Relaxed crystal structures

Tl2Sr2O5 (Cmc21), relaxed in r2SCAN:
{"group": "Cmc2_1", "cell": {"a": 3.521, "b": 11.552, "c": 13.901}, "sites": [["Tl", "4a", 0, 0.0125, 0], ["Tl", "4a", 0, 0.2617, 0.3935], ["Sr", "4a", 0, 0.2882, 0.113], ["Sr", "4a", 0, 0.4678, 0.7657], ["O", "4a", 0, 0.0575, 0.6403], ["O", "4a", 0, 0.095, 0.8624], ["O", "4a", 0, 0.1821, 0.2606], ["O", "4a", 0, 0.3381, 0.5346], ["O", "4a", 0, 0.3809, 0.9454]]}

Tl2Mg2O5 (P63/mmc), relaxed in r2SCAN:
{"group": "P6_3/mmc", "cell": {"a": 3.567, "c": 22.837}, "sites": [["Tl", "2a", 0, 0, 0], ["Tl", "2d", "2/3", "1/3", 0.25], ["Mg", "4f", "1/3", "2/3", 0.1328], ["O", "4f", "1/3", "2/3", 0.0472], ["O", "4f", "2/3", "1/3", 0.1518], ["O", "2c", "1/3", "2/3", 0.25]]}

Tl2Pd2O5 (P42/mmc), relaxed in r2SCAN:
{"group": "P4_2/mmc", "cell": {"a": 6.841, "c": 5.465}, "sites": [["Tl", "4j", 0.259, 0, 0], ["Pd", "4m", 0.2944, 0.5, 0], ["O", "2e", 0, 0, 0.25], ["O", "8n", 0.2888, 0.2888, 0.25]]}

Tl2Si2O5 (R32), relaxed in r2SCAN:
{"group": "R32", "cell": {"a": 4.943, "c": 22.405}, "sites": [["Tl", "6c", 0, 0, 0.114], ["Si", "6c", 0, 0, 0.306], ["O", "6c", 0, 0, 0.235], ["O", "9d", 0.3944, 0, 0]]}

Tl2Ca2O5 (C2/m), relaxed in r2SCAN:
{"group": "C2/m", "cell": {"a": 11.246, "b": 3.376, "c": 13.443, "beta": 89.89}, "sites": [["Tl", "2a", 0, 0, 0], ["Tl", "2c", 0, 0, 0.5], ["Tl", "4i", 0.2755, 0, 0.1163], ["Ca", "4i", 0.2727, 0, 0.3907], ["Ca", "4i", 0.4669, 0, 0.7333], ["O", "4i", 0.0815, 0, 0.6444], ["O", "4i", 0.0782, 0, 0.8556], ["O", "4i", 0.1727, 0, 0.2426], ["O", "4i", 0.3595, 0, 0.5572], ["O", "4i", 0.3533, 0, 0.9664]]}
